Relaxed surfaces of H3Al35P36 (P3m1)

Miller indices refer to the conventional cell with roughly a = 11.6 Å, c = 12.7 Å. A slab's termination, or an adsorbate's site, needn't be the most stable one. Unless it was free, the lattice is the bulk crystal's, which may come from another functional.

A (10-10) slab (70 Al, 6 H and 72 P atoms), relaxed in r2SCAN with the first 86 atoms held:
148
Lattice="11.6177 0 0 0 12.726 0 0 0 33.0282" pbc="T T F"
Al 0 0.012 11.437
P 0 2.386 11.437
P 3.872 2.403 11.423
P 7.745 2.403 11.423
Al 3.872 6.344 11.437
Al 7.746 6.344 11.437
Al 0 6.358 11.437
P 0 8.747 11.437
P 3.873 8.727 11.449
P 7.744 8.727 11.449
Al 3.866 0.037 11.486
Al 7.752 0.037 11.486
Al 1.938 3.181 12.556
Al 5.809 3.174 12.554
Al 9.68 3.181 12.556
P 1.933 5.561 12.554
P 5.809 5.557 12.559
P 9.684 5.561 12.554
Al 1.938 9.535 12.556
Al 5.809 9.538 12.556
Al 9.68 9.535 12.556
P 1.933 11.922 12.553
P 5.809 11.924 12.555
P 9.685 11.922 12.553
Al 1.975 0.037 14.761
Al 5.809 0.001 14.791
Al 9.643 0.037 14.761
P 1.924 2.403 14.798
P 5.809 2.379 14.791
P 9.694 2.403 14.798
Al 1.936 6.344 14.791
Al 9.682 6.344 14.791
Al 5.809 6.356 14.791
P 1.947 8.727 14.786
P 5.809 8.743 14.791
P 9.671 8.727 14.786
P 0 11.867 15.726
Al 3.872 3.174 15.91
Al 7.746 3.174 15.91
P 0 5.566 15.908
P 3.875 5.557 15.908
P 7.742 5.557 15.908
Al 0 9.484 15.892
Al 3.873 9.538 15.909
Al 7.745 9.538 15.909
P 3.872 11.924 15.909
P 7.745 11.924 15.909
Al 0 3.169 16.007
H 0 12.426 17.021
Al 3.918 0.037 18.127
Al 7.7 0.037 18.127
P 0 2.256 18.145
Al 3.873 6.344 18.145
Al 7.745 6.344 18.145
Al 0 6.355 18.145
P 3.883 8.727 18.138
P 7.735 8.727 18.138
P 0 8.764 18.145
P 3.86 2.403 18.152
P 7.757 2.403 18.152
H 0.973 12.426 18.707
H 10.644 12.426 18.707
Al 1.852 3.169 19.214
Al 9.766 3.169 19.214
Al 5.809 3.181 19.261
P 1.937 5.566 19.263
P 5.809 5.561 19.266
P 9.681 5.566 19.263
Al 1.951 9.484 19.271
Al 5.809 9.535 19.261
Al 9.667 9.484 19.271
P 5.809 11.922 19.267
P 2.095 11.867 19.354
P 9.523 11.867 19.354
Al 1.943 0.037 21.547
Al 5.809 0.012 21.499
Al 9.674 0.037 21.547
P 1.937 2.403 21.485
P 5.809 2.386 21.499
P 9.681 2.403 21.485
Al 1.937 6.344 21.499
Al 9.681 6.344 21.499
Al 5.809 6.358 21.499
P 1.936 8.727 21.511
P 5.809 8.747 21.499
P 9.682 8.727 21.511
H 5.809 1.384 7.662
P 5.809 2.796 7.807
P 1.937 2.491 7.917
P 9.681 2.491 7.917
P 1.929 8.831 7.919
P 9.689 8.831 7.919
P 5.809 8.869 7.938
Al 1.886 0.352 8.575
Al 9.732 0.352 8.575
Al 1.929 6.691 8.583
Al 5.809 6.709 8.572
Al 9.689 6.691 8.583
H 4.802 12.46 8.578
H 6.815 12.46 8.578
Al 0 3.08 9.133
Al 3.889 3.104 9.111
Al 7.728 3.104 9.111
Al 0 9.432 9.131
Al 3.856 9.412 9.142
Al 7.761 9.412 9.142
P 0 5.517 9.187
P 3.869 5.543 9.184
P 7.748 5.543 9.184
P 0 11.879 9.196
P 3.741 11.847 9.275
P 7.877 11.847 9.275
Al 0 3.203 22.584
Al 3.87 3.209 22.58
Al 7.748 3.209 22.58
P 0 5.583 22.63
P 3.876 5.589 22.63
P 7.742 5.589 22.63
Al 0 9.567 22.584
Al 3.873 9.57 22.587
Al 7.745 9.57 22.587
P 0 11.952 22.626
P 3.882 11.955 22.642
P 7.736 11.955 22.642
P 3.874 2.382 24.85
P 7.744 2.382 24.85
P 0 2.38 24.854
Al 0 6.302 24.926
Al 3.874 6.303 24.928
Al 7.744 6.303 24.928
P 0 8.744 24.851
P 3.874 8.745 24.854
P 7.743 8.745 24.854
Al 0 12.669 24.932
Al 3.88 12.668 24.941
Al 7.737 12.668 24.941
Al 1.937 3.551 25.452
Al 5.809 3.554 25.451
Al 9.681 3.551 25.452
Al 1.937 9.914 25.453
Al 5.809 9.918 25.46
Al 9.681 9.914 25.453
P 1.936 5.693 26.126
P 5.809 5.695 26.129
P 9.681 5.693 26.126
P 1.936 12.056 26.127
P 5.809 12.055 26.15
P 9.681 12.056 26.127

A (11-20) slab (70 Al, 6 H and 72 P atoms), relaxed in r2SCAN:
148
Lattice="12.726 0 0 0 20.1224 0 0 0 23.918" pbc="T T F"
P 11.736 11.366 6.462
P 11.916 4.314 6.948
P 2.381 0.082 6.99
P 8.74 0.086 6.984
P 5.565 4.379 6.967
P 2.402 6.81 6.961
P 8.74 6.785 6.951
P 5.594 11.108 6.958
P 2.413 13.468 7.002
P 8.701 13.58 6.984
P 5.561 17.793 6.995
P 11.915 17.781 6.986
H 12.342 10.297 7.173
Al 9.75 4.809 7.549
Al 0.254 6.261 7.499
Al 9.682 11.575 7.476
Al 0.236 13.025 7.55
Al 3.397 4.838 7.569
Al 6.563 6.357 7.558
Al 3.413 11.477 7.628
Al 6.542 13.092 7.58
Al 3.386 18.231 7.587
Al 9.746 18.237 7.586
Al 0.208 19.751 7.569
Al 6.565 19.767 7.582
Al 9.44 7.809 8.943
H 12.503 8.918 8.924
Al 3.117 1.092 8.99
Al 9.477 1.089 8.982
P 2.341 3.348 9.043
P 8.703 3.344 9.048
Al 6.299 3.38 8.969
Al 12.669 3.354 8.966
P 11.848 7.665 9.012
Al 3.106 7.911 8.956
P 5.526 7.852 9.03
P 2.225 10.09 9.02
Al 6.313 10.107 8.96
P 8.743 10.082 9.026
Al 3.107 14.5 8.992
Al 9.477 14.52 8.992
P 11.885 14.505 9.046
Al 6.298 16.797 8.998
Al 12.663 16.769 8.977
P 5.517 1.13 9.059
P 11.882 1.106 9.055
P 5.503 14.556 9.08
P 2.333 16.756 9.072
P 8.702 16.771 9.085
H 12.321 10.667 9.947
P 5.521 4.479 10.947
P 11.882 4.47 10.941
P 2.363 6.726 10.933
P 8.698 6.726 10.942
Al 3.118 11.135 10.925
P 2.363 0.011 10.994
Al 6.296 0.013 11.025
P 8.687 0.005 10.969
Al 3.132 4.472 11.003
Al 9.488 4.478 11.001
Al 6.302 6.729 10.992
Al 12.715 6.69 11.025
P 5.528 11.183 10.959
Al 9.426 11.199 11.021
P 2.356 13.413 10.986
Al 6.294 13.433 11.032
P 8.683 13.448 10.98
Al 12.71 13.485 11.035
Al 3.127 17.878 11.032
P 5.518 17.886 10.983
Al 9.492 17.888 11.04
P 11.886 17.863 10.979
Al 12.714 20.093 10.985
P 11.816 11.275 11.118
P 11.816 1.214 12.8
Al 9.426 1.138 12.897
P 2.356 3.352 12.932
Al 6.294 3.371 12.887
P 8.683 3.387 12.938
Al 12.71 3.424 12.883
Al 3.127 7.817 12.886
P 5.518 7.825 12.935
Al 9.492 7.827 12.878
P 11.886 7.802 12.939
Al 12.714 10.031 12.933
P 2.363 10.072 12.924
Al 6.296 10.074 12.893
P 8.687 10.066 12.949
Al 3.132 14.533 12.915
Al 9.488 14.539 12.917
Al 6.302 16.79 12.926
Al 12.715 16.751 12.893
Al 3.118 1.073 12.994
P 5.528 1.122 12.959
P 5.521 14.54 12.971
P 11.882 14.532 12.977
P 2.363 16.787 12.985
P 8.698 16.787 12.976
H 12.321 0.605 13.971
P 5.503 4.494 14.838
P 2.333 6.695 14.846
P 8.702 6.71 14.833
P 2.225 0.029 14.898
P 8.743 0.021 14.892
Al 3.107 4.439 14.926
P 11.885 4.444 14.873
Al 9.477 4.459 14.926
Al 6.298 6.735 14.92
Al 12.663 6.708 14.941
Al 3.117 11.153 14.928
P 5.517 11.191 14.859
Al 9.477 11.15 14.936
P 11.882 11.167 14.863
P 2.341 13.409 14.875
Al 6.299 13.442 14.949
P 8.703 13.405 14.87
P 11.848 17.726 14.906
P 5.526 17.913 14.888
Al 6.313 0.046 14.958
Al 12.669 13.415 14.952
Al 9.44 17.87 14.975
Al 3.106 17.972 14.962
H 12.503 18.979 14.994
Al 3.413 1.416 16.29
Al 6.542 3.031 16.338
Al 3.386 8.17 16.331
Al 9.746 8.176 16.332
Al 0.208 9.69 16.349
Al 6.565 9.706 16.336
Al 3.397 14.899 16.35
Al 9.682 1.514 16.442
Al 0.236 2.964 16.368
Al 9.75 14.87 16.369
Al 0.254 16.322 16.419
Al 6.563 16.418 16.36
H 12.342 0.236 16.745
P 2.413 3.407 16.916
P 8.701 3.518 16.934
P 5.561 7.732 16.923
P 11.915 7.72 16.932
P 2.381 10.143 16.928
P 8.74 10.147 16.934
P 5.594 1.047 16.96
P 5.565 14.44 16.951
P 11.916 14.375 16.97
P 8.74 16.846 16.967
P 2.402 16.871 16.957
P 11.736 1.305 17.456

A (10-10) slab (70 Al, 6 H and 72 P atoms), relaxed in r2SCAN with the first 74 atoms held:
148
Lattice="11.6177 0 0 0 12.726 0 0 0 31.9122" pbc="T T F"
P 5.809 11.867 11.263
Al 1.937 3.174 11.446
Al 9.681 3.174 11.446
P 1.933 5.557 11.444
P 5.809 5.566 11.445
P 9.684 5.557 11.444
Al 1.936 9.538 11.446
Al 5.809 9.484 11.429
Al 9.682 9.538 11.446
P 1.937 11.924 11.446
P 9.681 11.924 11.446
Al 5.809 3.169 11.544
H 5.809 12.426 12.558
Al 1.891 0.037 13.663
Al 9.727 0.037 13.663
P 5.809 2.256 13.682
P 1.948 2.403 13.689
P 9.669 2.403 13.689
Al 1.936 6.344 13.682
Al 9.682 6.344 13.682
Al 5.809 6.355 13.682
P 1.926 8.727 13.675
P 9.691 8.727 13.675
P 5.809 8.764 13.682
H 4.836 12.426 14.244
H 6.782 12.426 14.244
Al 0 3.181 14.798
Al 3.957 3.169 14.751
Al 7.66 3.169 14.751
P 0 5.561 14.803
P 3.872 5.566 14.8
P 7.746 5.566 14.8
Al 0 9.535 14.797
Al 3.858 9.484 14.808
Al 7.76 9.484 14.808
P 0 11.922 14.804
P 3.714 11.867 14.891
P 7.903 11.867 14.891
Al 0 0.012 17.035
P 0 2.386 17.035
P 3.872 2.403 17.021
P 7.745 2.403 17.021
Al 3.872 6.344 17.035
Al 7.746 6.344 17.035
Al 0 6.358 17.035
P 0 8.747 17.035
P 3.873 8.727 17.047
P 7.744 8.727 17.047
Al 3.866 0.037 17.084
Al 7.752 0.037 17.084
Al 1.938 3.181 18.154
Al 5.809 3.174 18.152
Al 9.68 3.181 18.154
P 1.933 5.561 18.152
P 5.809 5.557 18.157
P 9.684 5.561 18.152
Al 1.938 9.535 18.154
Al 5.809 9.538 18.154
Al 9.68 9.535 18.154
P 1.933 11.922 18.151
P 5.809 11.924 18.153
P 9.685 11.922 18.151
Al 1.975 0.037 20.359
Al 5.809 0.001 20.389
Al 9.643 0.037 20.359
P 1.924 2.403 20.396
P 5.809 2.379 20.389
P 9.694 2.403 20.396
Al 1.936 6.344 20.389
Al 9.682 6.344 20.389
Al 5.809 6.356 20.389
P 1.947 8.727 20.384
P 5.809 8.743 20.389
P 9.671 8.727 20.384
P 1.937 2.52 6.817
P 5.809 2.518 6.817
P 9.681 2.52 6.817
P 1.934 8.872 6.813
P 5.809 8.875 6.818
P 9.684 8.872 6.813
Al 1.93 0.375 7.472
Al 5.809 0.375 7.479
Al 9.688 0.375 7.472
Al 1.936 6.731 7.492
Al 5.809 6.732 7.493
Al 9.682 6.731 7.492
Al 0 3.122 8.019
Al 3.874 3.122 8.025
Al 7.743 3.122 8.025
Al 0 9.483 8.014
Al 3.868 9.482 8.01
Al 7.749 9.482 8.01
P 0 5.562 8.095
P 3.872 5.561 8.088
P 7.745 5.561 8.088
P 0 11.925 8.088
P 3.865 11.926 8.064
P 7.753 11.926 8.064
Al 3.832 0.058 10.316
Al 7.786 0.058 10.316
P 0 2.404 10.317
P 3.886 2.426 10.326
P 7.732 2.426 10.326
P 0 8.771 10.315
P 3.862 8.756 10.308
P 7.756 8.756 10.308
Al 0 0.026 10.354
Al 0 6.387 10.362
Al 3.872 6.374 10.359
Al 7.746 6.374 10.359
P 0 11.882 21.351
Al 3.872 3.197 21.484
Al 7.746 3.197 21.484
P 0 5.602 21.516
P 3.875 5.579 21.512
P 7.743 5.579 21.512
Al 0 9.496 21.463
Al 3.872 9.569 21.473
Al 7.745 9.569 21.473
P 3.865 11.955 21.532
P 7.753 11.955 21.532
Al 0 3.204 21.565
H 0 12.375 22.675
P 3.887 8.723 23.727
P 7.73 8.723 23.727
P 0 2.305 23.753
P 3.838 2.406 23.759
P 7.779 2.406 23.759
Al 0 6.326 23.818
Al 3.873 6.281 23.814
Al 7.745 6.281 23.814
P 0 8.803 23.751
Al 3.895 12.704 23.832
Al 7.723 12.704 23.832
Al 5.809 3.533 24.347
Al 1.843 3.576 24.317
Al 9.775 3.576 24.317
Al 5.809 9.915 24.324
Al 1.98 9.89 24.376
Al 9.637 9.89 24.376
H 1.003 12.447 24.661
H 10.614 12.447 24.661
P 1.936 5.722 25.015
P 5.809 5.679 25.011
P 9.682 5.722 25.015
P 5.809 12.052 25.015
P 2.179 11.958 25.288
P 9.439 11.958 25.288

A (01-12) slab (70 Al, 6 H and 72 P atoms), relaxed in r2SCAN with the first 54 atoms held:
148
Lattice="11.6177 0 0 0 23.8089 0 0 0 24.1386" pbc="T T F"
Al 1.936 0.556 10.008
Al 5.809 0.563 9.998
Al 9.682 0.556 10.008
Al 0 12.472 9.991
P 5.809 12.802 11.218
P 0 1.085 11.262
P 3.875 1.079 11.269
P 7.742 1.079 11.269
P 1.937 12.987 11.267
P 9.681 12.987 11.267
H 5.809 14.196 11.437
Al 0 8.878 11.491
Al 3.871 8.877 11.494
Al 7.747 8.877 11.494
P 3.872 19.413 11.538
P 7.745 19.413 11.538
Al 1.938 20.786 11.487
Al 5.809 20.78 11.492
Al 9.68 20.786 11.487
P 1.936 7.509 11.585
P 5.809 7.51 11.562
P 9.682 7.509 11.585
P 0 19.415 11.56
Al 1.891 15.31 11.744
Al 9.727 15.31 11.744
Al 0 3.397 11.791
Al 3.873 3.391 11.801
Al 7.745 3.391 11.801
H 4.836 15.62 12.338
H 6.782 15.62 12.338
P 1.937 3.92 13.055
P 5.809 3.92 13.061
P 9.681 3.92 13.055
P 0 15.824 13.063
P 3.714 15.868 13.157
P 7.903 15.868 13.157
Al 1.936 11.712 13.284
Al 5.809 11.669 13.32
Al 9.682 11.712 13.284
P 1.924 22.265 13.342
P 9.694 22.265 13.342
Al 3.872 23.616 13.285
Al 7.746 23.616 13.285
Al 0 23.696 13.341
P 0 10.342 13.358
P 3.862 10.329 13.368
P 7.756 10.329 13.368
P 5.809 22.246 13.359
Al 1.937 6.225 13.593
Al 5.809 6.233 13.581
Al 9.681 6.225 13.593
Al 0 18.146 13.567
Al 3.866 18.201 13.572
Al 7.752 18.201 13.572
H 0.869 7.083 7.205
H 10.748 7.083 7.205
P 5.809 7.143 7.539
P 2.25 7.161 7.565
P 9.367 7.161 7.565
P 0 19.122 7.568
P 2.894 19.144 7.568
P 8.724 19.144 7.568
P 1.939 1.669 7.911
P 5.809 1.663 7.907
P 9.679 1.669 7.911
P 0 13.55 7.883
P 3.9 13.679 7.857
P 7.718 13.679 7.857
Al 5.809 14.916 8.372
Al 0 2.73 8.55
Al 3.873 2.747 8.522
Al 7.745 2.747 8.522
Al 1.919 14.697 8.45
Al 9.698 14.697 8.45
Al 3.746 20.984 8.603
Al 7.872 20.984 8.603
Al 1.974 9.099 8.714
Al 5.809 9.056 8.703
Al 9.644 9.099 8.714
Al 0 21.047 8.752
P 5.809 16.963 9.345
P 0 10.118 9.441
P 5.809 21.927 9.356
P 3.886 10.164 9.476
P 7.732 10.164 9.476
Al 3.749 18.055 9.508
Al 7.869 18.055 9.508
P 1.923 22.09 9.507
P 9.695 22.09 9.507
Al 5.809 6.065 9.611
Al 0 17.975 9.638
Al 1.967 6.029 9.655
Al 9.65 6.029 9.655
P 0 4.723 9.774
P 3.89 4.685 9.817
P 7.727 4.685 9.817
P 1.913 16.588 9.793
P 9.705 16.588 9.793
Al 3.843 12.529 9.879
Al 7.775 12.529 9.879
P 3.878 6.739 14.822
P 7.739 6.739 14.822
P 0 6.856 14.844
P 1.93 18.733 14.813
P 5.809 18.683 14.817
P 9.688 18.733 14.813
P 3.837 1.336 15.112
P 7.781 1.336 15.112
Al 5.809 2.672 15.113
P 5.809 13.31 15.056
Al 1.823 2.638 15.151
Al 9.795 2.638 15.151
P 1.95 13.194 15.164
P 9.668 13.194 15.164
Al 0 14.606 15.199
Al 3.83 14.622 15.192
Al 7.788 14.622 15.192
P 0 1.207 15.25
Al 3.852 9.019 15.46
Al 7.765 9.019 15.46
Al 0 9.218 15.5
Al 5.809 20.997 15.51
Al 1.924 21.093 15.455
Al 9.694 21.093 15.455
Al 3.864 5.031 16.43
Al 7.754 5.031 16.43
Al 0 5.112 16.417
Al 5.809 17.01 16.438
Al 1.929 17.06 16.424
Al 9.689 17.06 16.424
Al 2.854 11.53 16.539
Al 8.764 11.53 16.539
Al 5.809 11.539 16.585
Al 4.512 23.468 16.579
Al 7.105 23.468 16.579
P 5.809 9.26 16.776
P 1.976 9.464 16.827
P 9.641 9.464 16.827
P 0 21.215 16.777
P 3.838 21.324 16.799
P 7.779 21.324 16.799
P 1.915 4.019 17.09
P 5.809 3.979 17.092
P 9.703 4.019 17.09
P 0 15.965 17.109
P 3.857 15.956 17.123
P 7.761 15.956 17.123
H 0 22.59 17.132
